Relaxed structures from a DFT study of these cases:
- the reaction O-H* + Ru(EtCp)2 → O-Ru(EtCp)* + EtCpH (Ru(EtCp)2 = bis(ethylcyclopentadienyl)ruthenium) at a full inhibitor layer of aniline (bound by aniline + OH* → C6H6N* + H2O; 3.9 per nm²), less one molecule per cell, on amorphous Ta2O5 with 4.7 OH per nm²
- the reaction [C6H5N]H* + Ru(EtCp)2 → [C6H5N]Ru(EtCp)* + EtCpH (Ru(EtCp)2 = bis(ethylcyclopentadienyl)ruthenium) at a full inhibitor layer of aniline (bound by aniline + OH* → C6H6N* + H2O; 3.9 per nm²), less one molecule per cell, on amorphous Ta2O5 with 4.7 OH per nm²
- the reaction [C6H5N]H* + Ru(EtCp)2 → [C6H5N]Ru(EtCp)* + EtCpH (Ru(EtCp)2 = bis(ethylcyclopentadienyl)ruthenium) at a full inhibitor layer of aniline (bound by aniline + OH* → C6H6N* + H2O; 3.9 per nm²) on amorphous Ta2O5 with 4.7 OH per nm²
- bis(ethylcyclopentadienyl)ruthenium adsorbed on a full inhibitor layer of aniline (bound by aniline + OH* → C6H6N* + H2O; 3.9 per nm²) on amorphous Ta2O5 with 4.7 OH per nm²
- bis(ethylcyclopentadienyl)ruthenium adsorbed on a full inhibitor layer of aniline (bound by aniline + OH* → C6H6N* + H2O; 3.9 per nm²), less one molecule per cell, on amorphous Ta2O5 with 4.7 OH per nm²

They can include metastable forms and reference structures, such as a clean host or a free molecule. Learned potentials proposed many of the starting structures, and made any amorphous part.

A slab (C38H50N4O62RuTa24), relaxed in r2SCAN+rVV10 with the first 49 atoms held:
179
Lattice="11.1278 0 0 -0.443 11.4116 0 0 0 32.5" pbc="T T F"
H 3.724 9.519 6
H 2.882 7.387 6.176
O 2.842 9.295 6.318
O 2.924 6.495 6.567
H 0.595 9.244 6.573
H 1.854 0.684 7.546
O 0.745 9.534 7.479
H 6.773 5.905 7.679
O 9.882 7.999 7.74
O 7.698 6.181 7.752
O 4.599 10.291 7.785
O 2.536 0.328 8.125
O 4.84 5.154 8.054
Ta 2.679 9.712 8.248
Ta 3.183 6.081 8.387
O 7.596 0.341 8.471
O 9.711 10.951 8.577
H 5.228 4.593 8.747
O 1.61 5.16 8.701
O 10.525 2.332 8.774
O 10.202 5.142 8.752
Ta 9.133 6.652 8.841
O 3.209 7.957 8.753
Ta 5.841 0.005 9.033
O 1.934 2.64 8.963
Ta 10.502 9.309 9.037
O 4.866 1.625 9.154
Ta 9.224 1.087 9.33
Ta 0.371 3.85 9.551
O 7.918 2.576 9.663
O 1.227 9.525 9.707
Ta 3.028 1.444 9.814
O 8.508 8.423 9.819
O 3.427 10.754 9.916
O -0.254 7.551 10.129
O 3.652 5.793 10.381
O 8.093 5.995 10.474
O 5.946 4.169 10.618
O 5.814 10.594 10.649
Ta 7.89 4.029 10.814
O 9.86 3.814 10.904
O 9.649 0.663 11.041
O 5.704 8.032 10.97
O 10.435 9.963 11.014
O 1.763 1.004 11.234
O 3.557 2.826 11.165
O 1.224 3.877 11.188
Ta 7.494 7.897 11.373
O 2.809 8.551 11.393
Ta 4.324 4.609 11.552
Ta 0.819 8.412 11.568
Ta 4.367 9.516 11.553
Ta -0.265 11.358 12.276
O 1.355 6.806 12.501
O 7.633 9.368 12.545
O 3.812 11.187 12.518
O -0.056 1.99 12.581
O 8.002 3.484 12.573
Ta 1.935 2.698 12.695
O 1.006 9.97 12.729
O 10.274 8.054 12.754
O 2.913 4.621 12.941
O 5.378 5.497 12.907
Ta 10.063 3.595 12.96
O 9.962 5.433 12.968
O 7.72 6.811 13.001
O 4.829 8.905 13.256
O 3.556 2.321 13.682
O 9.612 10.958 13.654
O 1.648 0.855 13.776
H 8.02 1.327 13.84
O 0.777 3.919 13.801
Ta 3.515 0.398 14.071
O 7.529 0.539 14.102
Ta 1.82 5.829 14.114
Ta 9.702 6.974 14.114
Ta 6.527 5.932 14.324
Ta 8.038 10.081 14.312
O 9.355 3.118 14.696
O 2.925 7.325 14.663
O 0.183 6.511 14.985
O 8.736 8.46 14.984
O 3.088 10.123 15.026
O 8.359 5.67 15.135
Ta 4.224 8.601 15.082
O 6.202 9.967 15.209
H 10.819 0.863 15.278
O 6.33 4.281 15.283
O 5.697 7.212 15.307
O 4.926 0.892 15.358
H 3.27 4.006 15.35
N 2.721 4.806 15.661
Ta 8.064 3.761 15.905
Ta 6.58 0.363 16.041
C 10.687 1.032 16.335
O 7.418 2.06 16.408
H 1.174 2.438 16.433
N 8.294 10.929 16.358
H 1.654 9.419 16.78
C 9.669 0.368 17.02
C 0.406 1.916 16.997
C 3.003 5.109 16.983
H 8.088 10.153 16.988
H 4.69 3.779 17.121
N 4.187 8.633 17.121
H 1.362 6.488 17.201
N 8.81 4.386 17.617
H 6.839 6.182 17.572
H 4.975 8.172 17.565
C 4.086 4.509 17.651
C 2.213 6.028 17.692
C 2.06 9.632 17.76
O 5.686 11.311 17.789
H 9.5 3.751 18.026
C 7.752 6.532 18.046
C 3.377 9.247 18.063
C 8.838 5.664 18.191
C 9.527 0.61 18.395
C 0.262 2.152 18.36
H 6.992 8.508 18.386
H 0.256 10.536 18.449
H 5.004 10.933 18.367
C 7.833 7.834 18.523
C 1.267 10.249 18.712
H 8.714 0.14 18.941
H 7.097 1.883 18.904
H 0.932 2.836 18.871
C 9.975 6.104 18.88
C 4.397 4.86 18.957
H 10.823 5.436 18.991
C 2.517 6.351 19.005
C 10.377 1.49 19.053
C 8.976 8.279 19.178
H 5.252 4.407 19.441
C 10.037 7.401 19.367
C 3.848 9.483 19.369
H 1.906 7.078 19.527
H 9.042 9.295 19.549
C 3.617 5.786 19.644
H 4.838 9.131 19.646
C 6.763 2.268 19.853
H -0.201 7.738 19.885
C 1.748 10.493 19.998
H 4.715 1.387 20.06
H 10.227 1.674 20.111
C 3.039 10.097 20.321
C 5.502 2.005 20.47
H 8.49 3.525 20.524
C 7.501 3.135 20.713
H 3.864 6.063 20.662
H 1.117 10.975 20.736
H 6.991 9.935 20.782
H 3.43 10.271 21.316
H 9.222 11.334 21.342
C 5.448 2.712 21.716
C 7.149 10.556 21.652
H 2.999 1.323 21.755
Ru 7.088 1.265 21.764
C 6.695 3.406 21.86
C 8.331 11.3 21.952
H 3.664 3.672 22.311
H 0.002 1.536 22.416
H 9.963 2.864 22.391
C 4.282 2.829 22.647
C 3.415 1.58 22.731
H 6.97 4.027 22.7
C 6.218 10.765 22.716
H 5.233 10.331 22.792
C 10.527 2.196 23.045
H 4.004 0.73 23.08
C 8.582 0.57 23.199
H 2.581 1.731 23.419
H 0.088 2.797 23.64
H 4.652 3.096 23.641
C 7.27 0.231 23.665
C 9.582 1.403 23.939
H 6.821 0.59 24.579
H 10.17 0.746 24.593
H 9.042 2.086 24.601

A slab (C24H32N4O62Ta24), relaxed in r2SCAN+rVV10 with the first 49 atoms held:
146
Lattice="11.1278 0 0 -0.443 11.4116 0 0 0 30" pbc="T T F"
H 3.724 9.519 6
H 2.882 7.387 6.176
O 2.842 9.295 6.318
O 2.924 6.495 6.567
H 0.595 9.244 6.573
H 1.854 0.684 7.546
O 0.745 9.534 7.479
H 6.773 5.905 7.679
O 9.882 7.999 7.74
O 7.698 6.181 7.752
O 4.599 10.291 7.785
O 2.536 0.328 8.125
O 4.84 5.154 8.054
Ta 2.679 9.712 8.248
Ta 3.183 6.081 8.387
O 7.596 0.341 8.471
O 9.711 10.951 8.577
H 5.228 4.593 8.747
O 1.61 5.16 8.701
O 10.525 2.332 8.774
O 10.202 5.142 8.752
Ta 9.133 6.652 8.841
O 3.209 7.957 8.753
Ta 5.841 0.005 9.033
O 1.934 2.64 8.963
Ta 10.502 9.309 9.037
O 4.866 1.625 9.154
Ta 9.224 1.087 9.33
Ta 0.371 3.85 9.551
O 7.918 2.576 9.663
O 1.227 9.525 9.707
Ta 3.028 1.444 9.814
O 8.508 8.423 9.819
O 3.427 10.754 9.916
O -0.254 7.551 10.129
O 3.652 5.793 10.381
O 8.093 5.995 10.474
O 5.946 4.169 10.618
O 5.814 10.594 10.649
Ta 7.89 4.029 10.814
O 9.86 3.814 10.904
O 9.649 0.663 11.041
O 5.704 8.032 10.97
O 10.435 9.963 11.014
O 1.763 1.004 11.234
O 3.557 2.826 11.165
O 1.224 3.877 11.188
Ta 7.494 7.897 11.373
O 2.809 8.551 11.393
Ta 4.367 9.518 11.549
Ta 4.326 4.608 11.554
Ta 0.819 8.418 11.565
Ta -0.271 11.359 12.283
O 1.36 6.811 12.5
O 7.629 9.369 12.545
O 3.81 11.188 12.516
O -0.058 1.991 12.577
O 8.008 3.493 12.575
Ta 1.935 2.695 12.695
O 1.006 9.975 12.728
O 10.279 8.059 12.752
Ta 10.073 3.604 12.947
O 2.912 4.623 12.939
O 5.389 5.467 12.921
O 9.976 5.441 12.958
O 7.723 6.809 13
O 4.835 8.91 13.251
O 3.549 2.318 13.687
O 9.604 10.958 13.659
O 1.64 0.854 13.777
H 8.022 1.327 13.846
O 0.777 3.92 13.797
Ta 3.507 0.388 14.071
O 7.528 0.54 14.105
Ta 1.83 5.843 14.109
Ta 9.707 6.977 14.112
Ta 6.54 5.913 14.337
Ta 8.023 10.08 14.312
O 9.364 3.114 14.691
O 2.939 7.324 14.68
O 0.194 6.514 14.986
O 8.739 8.462 14.98
O 3.076 10.111 15.014
O 8.384 5.672 15.127
Ta 4.246 8.607 15.077
O 6.188 9.973 15.209
H 10.753 0.897 15.308
H 3.209 3.95 15.31
O 6.362 4.29 15.339
O 5.714 7.217 15.29
O 4.912 0.882 15.363
N 2.713 4.776 15.64
Ta 8.117 3.758 15.921
Ta 6.575 0.381 16.051
C 10.649 1.01 16.375
O 7.422 2.06 16.393
N 8.262 10.906 16.372
H 1.146 2.401 16.51
H 1.686 9.32 16.77
C 2.895 4.935 16.998
H 8.025 10.128 16.989
C 9.651 0.31 17.052
C 0.387 1.855 17.064
N 4.256 8.673 17.114
H 4.186 3.221 17.194
H 1.655 6.689 17.155
H 5.127 8.354 17.529
N 8.956 4.353 17.595
C 3.694 4.032 17.726
C 2.27 5.98 17.698
H 9.886 4.026 17.849
C 2.074 9.533 17.757
O 5.673 11.372 17.816
C 3.411 9.219 18.062
C 8.544 5.554 18.194
H 6.482 4.93 18.296
H 10.503 6.443 18.252
H 4.945 10.971 18.316
C 9.55 0.471 18.442
C 0.283 2.013 18.442
H 0.233 10.365 18.436
C 7.184 5.743 18.455
C 9.447 6.589 18.46
C 1.251 10.109 18.709
H 0.971 2.663 18.971
C 6.73 6.955 18.957
C 8.983 7.798 18.958
H 8.314 11.367 18.975
C 10.419 1.31 19.125
C 3.853 4.173 19.095
C 2.442 6.116 19.067
H 5.673 7.055 19.186
C 7.624 7.992 19.201
H 9.691 8.596 19.159
C 3.862 9.475 19.372
H 4.468 3.46 19.634
H 1.96 6.941 19.581
H 7.276 8.937 19.603
H 4.876 9.201 19.645
C 3.233 5.217 19.779
C 1.712 10.372 19.997
H 10.316 1.423 20.198
C 3.019 10.04 20.323
H 1.058 10.827 20.73
H 3.36 5.326 20.849
H 3.396 10.221 21.323

A slab (C38H50N4O62RuTa24), relaxed in r2SCAN+rVV10 with the first 49 atoms held:
179
Lattice="11.1278 0 0 -0.443 11.4116 0 0 0 32.5" pbc="T T F"
H 3.724 9.519 6
H 2.882 7.387 6.176
O 2.842 9.295 6.318
O 2.924 6.495 6.567
H 0.595 9.244 6.573
H 1.854 0.684 7.546
O 0.745 9.534 7.479
H 6.773 5.905 7.679
O 9.882 7.999 7.74
O 7.698 6.181 7.752
O 4.599 10.291 7.785
O 2.536 0.328 8.125
O 4.84 5.154 8.054
Ta 2.679 9.712 8.248
Ta 3.183 6.081 8.387
O 7.596 0.341 8.471
O 9.711 10.951 8.577
H 5.228 4.593 8.747
O 1.61 5.16 8.701
O 10.525 2.332 8.774
O 10.202 5.142 8.752
Ta 9.133 6.652 8.841
O 3.209 7.957 8.753
Ta 5.841 0.005 9.033
O 1.934 2.64 8.963
Ta 10.502 9.309 9.037
O 4.866 1.625 9.154
Ta 9.224 1.087 9.33
Ta 0.371 3.85 9.551
O 7.918 2.576 9.663
O 1.227 9.525 9.707
Ta 3.028 1.444 9.814
O 8.508 8.423 9.819
O 3.427 10.754 9.916
O -0.254 7.551 10.129
O 3.652 5.793 10.381
O 8.093 5.995 10.474
O 5.946 4.169 10.618
O 5.814 10.594 10.649
Ta 7.89 4.029 10.814
O 9.86 3.814 10.904
O 9.649 0.663 11.041
O 5.704 8.032 10.97
O 10.435 9.963 11.014
O 1.763 1.004 11.234
O 3.557 2.826 11.165
O 1.224 3.877 11.188
Ta 7.494 7.897 11.373
O 2.809 8.551 11.393
Ta 4.33 4.607 11.554
Ta 0.818 8.426 11.55
Ta 4.369 9.525 11.555
Ta -0.27 11.352 12.289
O 1.286 6.78 12.43
O 7.623 9.372 12.533
O 3.817 11.174 12.548
O -0.056 1.976 12.601
O 8.006 3.463 12.567
Ta 1.945 2.685 12.707
O 10.231 8.067 12.714
O 0.984 9.959 12.754
Ta 10.08 3.609 12.944
O 5.4 5.453 12.929
O 2.939 4.618 12.978
O 9.935 5.441 12.965
O 7.706 6.814 13.01
O 4.888 8.91 13.229
O 9.576 10.944 13.643
H 7.83 1.268 13.717
O 3.58 2.306 13.662
O 1.663 0.852 13.794
O 0.778 3.929 13.778
Ta 1.835 5.884 14.049
Ta 3.538 0.402 14.112
O 7.428 0.466 14.071
Ta 9.682 7.004 14.087
Ta 6.544 5.913 14.347
Ta 7.991 10.093 14.297
O 3.08 7.288 14.36
O 9.372 3.19 14.704
O 0.204 6.596 14.908
O 8.712 8.471 14.98
O 3.129 10.08 15.031
H 10.613 1.069 15.123
Ta 4.289 8.592 15.06
O 8.37 5.686 15.162
O 6.148 9.9 15.302
O 4.87 0.876 15.45
O 6.344 4.285 15.353
O 5.722 7.174 15.366
H 3.372 4.49 15.646
N 2.497 4.987 15.818
Ta 8.096 3.754 15.932
H 1.34 8.921 15.966
Ta 6.554 0.328 16.138
C 10.605 1.144 16.195
H 1.018 2.627 16.223
O 7.405 2.059 16.349
N 8.307 10.94 16.314
C 0.353 2.017 16.828
C 9.712 0.37 16.934
H 0.262 5.857 16.979
N 3.703 8.163 16.976
C 1.358 8.832 17.043
H 8.101 10.182 16.96
C 2.233 5.014 17.169
H 10.442 9.392 17.233
H 4.251 7.445 17.443
H 6.493 5.546 17.633
H 3.329 1.238 17.691
H 4.138 4.189 17.745
N 8.821 4.241 17.718
C 1.004 5.486 17.671
C 2.533 8.422 17.691
C 0.208 9.094 17.769
O 5.81 11.35 17.866
H 9.743 3.87 17.952
C 3.183 4.559 18.108
C 0.38 2.12 18.214
H 5.566 2.124 18.197
H 3.377 11.02 18.157
H 2.129 0.101 18.31
C 9.762 0.46 18.329
C 3.159 0.435 18.413
C 6.916 5.434 18.628
H 5.228 8.714 18.649
H 1.073 2.794 18.699
H 7.892 9.114 18.707
C 8.156 4.799 18.801
H 8.62 11.293 18.918
C 10.649 1.319 18.96
C 0.749 5.501 19.03
C 2.488 8.25 19.081
C 0.192 8.974 19.154
H 7.981 2.135 19.329
C 5.683 2.236 19.27
H -0.196 5.903 19.375
H 5.447 3.279 19.526
C 2.91 4.578 19.47
C 5.8 8.977 19.525
C 7.213 9.255 19.534
H 5.222 6.325 19.57
H 3.354 7.841 19.587
C 6.202 5.892 19.723
H 10.418 9.189 19.715
C 3.429 0.915 19.835
C 7.047 1.852 19.79
C 1.342 8.539 19.803
C 1.689 5.041 19.949
H 10.667 1.365 20.045
H 2.815 1.805 20.039
Ru 6.025 11.105 19.956
C 4.863 1.253 20.084
C 8.671 4.689 20.102
H 3.665 4.229 20.168
H 9.622 4.188 20.247
H 3.118 0.145 20.549
C 5.29 9.218 20.819
C 7.555 9.705 20.823
H 1.336 8.385 20.878
H 1.485 5.065 21.013
C 6.718 5.778 21.01
C 6.916 1.441 21.13
H 4.263 9.107 21.135
C 7.962 5.183 21.186
H 8.538 10.01 21.154
C 5.541 1.063 21.315
C 6.369 9.705 21.632
H 7.701 1.379 21.871
H 6.155 6.147 21.858
H 5.108 0.665 22.221
H 8.38 5.081 22.182
C 6.322 9.965 23.102
H 5.31 10.255 23.395
H 6.98 10.803 23.353
H 7.75 8.405 23.609
H 6.066 7.894 23.7
C 6.746 8.725 23.894
H 6.741 8.927 24.966

A slab (C31H40N4O62RuTa24), relaxed in r2SCAN+rVV10 with the first 49 atoms held:
162
Lattice="11.1278 0 0 -0.443 11.4116 0 0 0 32.5" pbc="T T F"
H 3.724 9.519 6
H 2.882 7.387 6.176
O 2.842 9.295 6.318
O 2.924 6.495 6.567
H 0.595 9.244 6.573
H 1.854 0.684 7.546
O 0.745 9.534 7.479
H 6.773 5.905 7.679
O 9.882 7.999 7.74
O 7.698 6.181 7.752
O 4.599 10.291 7.785
O 2.536 0.328 8.125
O 4.84 5.154 8.054
Ta 2.679 9.712 8.248
Ta 3.183 6.081 8.387
O 7.596 0.341 8.471
O 9.711 10.951 8.577
H 5.228 4.593 8.747
O 1.61 5.16 8.701
O 10.525 2.332 8.774
O 10.202 5.142 8.752
Ta 9.133 6.652 8.841
O 3.209 7.957 8.753
Ta 5.841 0.005 9.033
O 1.934 2.64 8.963
Ta 10.502 9.309 9.037
O 4.866 1.625 9.154
Ta 9.224 1.087 9.33
Ta 0.371 3.85 9.551
O 7.918 2.576 9.663
O 1.227 9.525 9.707
Ta 3.028 1.444 9.814
O 8.508 8.423 9.819
O 3.427 10.754 9.916
O -0.254 7.551 10.129
O 3.652 5.793 10.381
O 8.093 5.995 10.474
O 5.946 4.169 10.618
O 5.814 10.594 10.649
Ta 7.89 4.029 10.814
O 9.86 3.814 10.904
O 9.649 0.663 11.041
O 5.704 8.032 10.97
O 10.435 9.963 11.014
O 1.763 1.004 11.234
O 3.557 2.826 11.165
O 1.224 3.877 11.188
Ta 7.494 7.897 11.373
O 2.809 8.551 11.393
Ta 4.324 4.607 11.552
Ta 0.821 8.425 11.561
Ta 4.367 9.518 11.563
Ta -0.279 11.361 12.287
O 1.353 6.809 12.492
O 7.618 9.39 12.525
O 3.83 11.181 12.548
O -0.056 1.993 12.576
O 8.012 3.51 12.585
Ta 1.936 2.697 12.697
O 10.273 8.064 12.744
O 0.996 9.974 12.737
Ta 10.081 3.61 12.949
O 2.915 4.631 12.94
O 5.39 5.469 12.916
O 9.975 5.449 12.952
O 7.728 6.826 13
O 4.825 8.882 13.253
O 3.569 2.32 13.674
O 9.589 10.963 13.653
O 1.652 0.859 13.78
O 0.774 3.928 13.784
H 8.127 1.319 13.964
Ta 3.517 0.408 14.094
O 7.57 0.552 14.146
Ta 1.838 5.863 14.106
Ta 9.705 6.985 14.103
Ta 6.536 5.926 14.328
Ta 7.988 10.088 14.28
O 9.394 3.131 14.72
O 2.947 7.334 14.661
O 0.195 6.514 14.981
O 8.743 8.483 14.973
O 3.052 10.109 15.045
O 8.386 5.682 15.116
Ta 4.237 8.631 15.101
H 3.323 4.011 15.231
O 6.162 9.973 15.194
O 5.731 7.233 15.277
O 6.347 4.323 15.369
O 4.833 0.884 15.465
N 2.734 4.751 15.609
H -0.201 10.991 15.632
Ta 8.106 3.772 15.91
Ta 6.539 0.368 16.091
O 7.379 2.098 16.355
N 8.305 10.881 16.388
C -0.002 0.215 16.473
H 2.003 0.953 16.72
H 8.357 9.941 16.804
C 9.814 0.263 16.942
C 2.761 4.719 16.982
H 1.89 9.767 17.01
C 0.981 0.986 17.084
H 4.23 3.145 17.071
N 4.248 8.492 17.132
H 1.313 6.295 17.259
H 5.083 8.027 17.475
N 8.918 4.309 17.629
H 9.936 4.269 17.645
C 3.594 3.803 17.658
C 1.944 5.565 17.755
O 5.904 11.386 17.84
C 2.167 9.428 17.999
C 9.524 1.068 18.054
C 0.689 1.781 18.188
H 6.318 4.52 18.222
C 3.385 8.757 18.184
H 8.476 1.285 18.326
C 10.524 1.806 18.685
H 1.466 2.375 18.652
C 8.386 4.776 18.825
H 0.4 10.208 18.901
Ru 7.574 10.703 18.861
C 3.585 3.721 19.041
C 6.998 4.836 19.012
C 1.951 5.477 19.139
H 7.082 7.882 19.106
C 1.322 9.662 19.074
H 9.653 8.715 19.202
H 10.274 2.422 19.541
H 4.225 2.995 19.531
C 3.698 8.31 19.478
H 4.612 7.742 19.627
C 7.44 8.754 19.634
H 10.305 5.14 19.723
H 1.336 6.164 19.71
C 8.816 9.187 19.697
C 2.76 4.553 19.797
C 9.229 5.182 19.868
C 6.476 5.287 20.216
H 5.399 5.319 20.338
C 1.649 9.227 20.355
C 6.665 9.654 20.431
C 2.847 8.544 20.545
C 8.872 10.352 20.508
H 8.006 2.08 20.588
H 5.591 9.634 20.553
H 9.757 10.943 20.692
H 2.755 4.489 20.879
C 7.535 10.67 20.958
C 8.694 5.632 21.065
C 7.317 5.687 21.25
H 0.982 9.412 21.189
H 3.116 8.177 21.53
C 8.242 1.711 21.589
H 9.327 1.628 21.675
H 6.471 0.495 21.763
C 7.554 0.377 21.855
H 9.363 5.946 21.859
H 6.903 6.044 22.184
H 7.91 2.466 22.303
H 7.743 0.07 22.892

A slab (C24H32N4O62Ta24), relaxed in r2SCAN+rVV10 with the first 49 atoms held:
146
Lattice="11.1278 0 0 -0.443 11.4116 0 0 0 30" pbc="T T F"
H 3.724 9.519 6
H 2.882 7.387 6.176
O 2.842 9.295 6.318
O 2.924 6.495 6.567
H 0.595 9.244 6.573
H 1.854 0.684 7.546
O 0.745 9.534 7.479
H 6.773 5.905 7.679
O 9.882 7.999 7.74
O 7.698 6.181 7.752
O 4.599 10.291 7.785
O 2.536 0.328 8.125
O 4.84 5.154 8.054
Ta 2.679 9.712 8.248
Ta 3.183 6.081 8.387
O 7.596 0.341 8.471
O 9.711 10.951 8.577
H 5.228 4.593 8.747
O 1.61 5.16 8.701
O 10.525 2.332 8.774
O 10.202 5.142 8.752
Ta 9.133 6.652 8.841
O 3.209 7.957 8.753
Ta 5.841 0.005 9.033
O 1.934 2.64 8.963
Ta 10.502 9.309 9.037
O 4.866 1.625 9.154
Ta 9.224 1.087 9.33
Ta 0.371 3.85 9.551
O 7.918 2.576 9.663
O 1.227 9.525 9.707
Ta 3.028 1.444 9.814
O 8.508 8.423 9.819
O 3.427 10.754 9.916
O -0.254 7.551 10.129
O 3.652 5.793 10.381
O 8.093 5.995 10.474
O 5.946 4.169 10.618
O 5.814 10.594 10.649
Ta 7.89 4.029 10.814
O 9.86 3.814 10.904
O 9.649 0.663 11.041
O 5.704 8.032 10.97
O 10.435 9.963 11.014
O 1.763 1.004 11.234
O 3.557 2.826 11.165
O 1.224 3.877 11.188
Ta 7.494 7.897 11.373
O 2.809 8.551 11.393
Ta 4.328 4.613 11.549
Ta 0.821 8.416 11.565
Ta 4.368 9.516 11.552
Ta -0.267 11.361 12.277
O 1.359 6.804 12.489
O 7.631 9.368 12.545
O 3.808 11.184 12.518
O -0.061 1.991 12.582
O 8 3.474 12.572
Ta 1.931 2.7 12.689
O 1.005 9.973 12.728
O 10.283 8.054 12.768
O 2.917 4.619 12.933
O 5.366 5.551 12.878
Ta 10.06 3.595 12.978
O 9.947 5.436 12.973
O 7.725 6.813 13.005
O 4.831 8.905 13.256
O 3.551 2.316 13.684
O 9.605 10.955 13.656
O 1.639 0.853 13.776
H 7.972 1.321 13.813
O 0.782 3.927 13.793
Ta 3.504 0.395 14.068
O 7.506 0.529 14.106
Ta 1.837 5.84 14.101
Ta 9.701 6.972 14.118
Ta 6.513 5.936 14.312
Ta 8.034 10.084 14.313
O 9.377 3.163 14.717
O 2.927 7.332 14.673
O 0.197 6.51 14.973
O 8.722 8.459 14.98
O 3.078 10.118 15.027
Ta 4.234 8.611 15.084
O 6.282 4.245 15.182
O 8.337 5.662 15.157
O 6.18 9.962 15.22
H 10.79 0.868 15.303
H 3.239 3.953 15.27
O 5.688 7.206 15.31
O 4.909 0.88 15.367
N 2.756 4.781 15.615
Ta 7.993 3.756 15.882
Ta 6.559 0.346 16.057
C 10.652 1.03 16.36
O 7.387 2.063 16.394
N 8.265 10.918 16.365
H 1.115 2.46 16.474
H 1.755 9.611 16.855
C 9.637 0.357 17.036
C 0.352 1.925 17.032
C 3.017 4.956 16.959
H 8.064 10.133 16.987
H 4.365 3.282 17.087
N 4.239 8.642 17.125
H 1.734 6.669 17.177
H 10.607 5.714 17.284
H 5.057 8.193 17.528
C 3.887 4.085 17.642
N 8.372 4.389 17.706
C 2.402 5.985 17.689
C 9.873 6.292 17.832
C 2.182 9.736 17.842
O 5.669 11.361 17.822
H -0.039 8.055 17.953
C 3.474 9.249 18.105
C 8.655 5.702 18.16
C 10.14 7.599 18.214
C 9.489 0.584 18.413
C 0.199 2.153 18.393
H 5.004 10.922 18.378
H 8.104 3.752 18.45
H 0.464 10.751 18.595
C 1.451 10.371 18.832
H 8.684 0.086 18.944
H 0.847 2.854 18.907
C 7.713 6.419 18.9
C 4.125 4.244 18.998
C 2.643 6.133 19.045
C 9.207 8.317 18.953
C 10.328 1.467 19.081
H 6.759 5.959 19.142
C 7.999 7.72 19.301
H 9.43 9.33 19.268
C 3.975 9.394 19.413
H 4.79 3.551 19.504
H 2.151 6.935 19.586
H 4.95 8.975 19.648
C 3.508 5.269 19.712
H 7.274 8.268 19.893
H 10.192 1.628 20.145
C 1.965 10.527 20.118
C 3.228 10.023 20.403
H 3.689 5.385 20.774
H 1.386 11.029 20.882
H 3.64 10.115 21.401
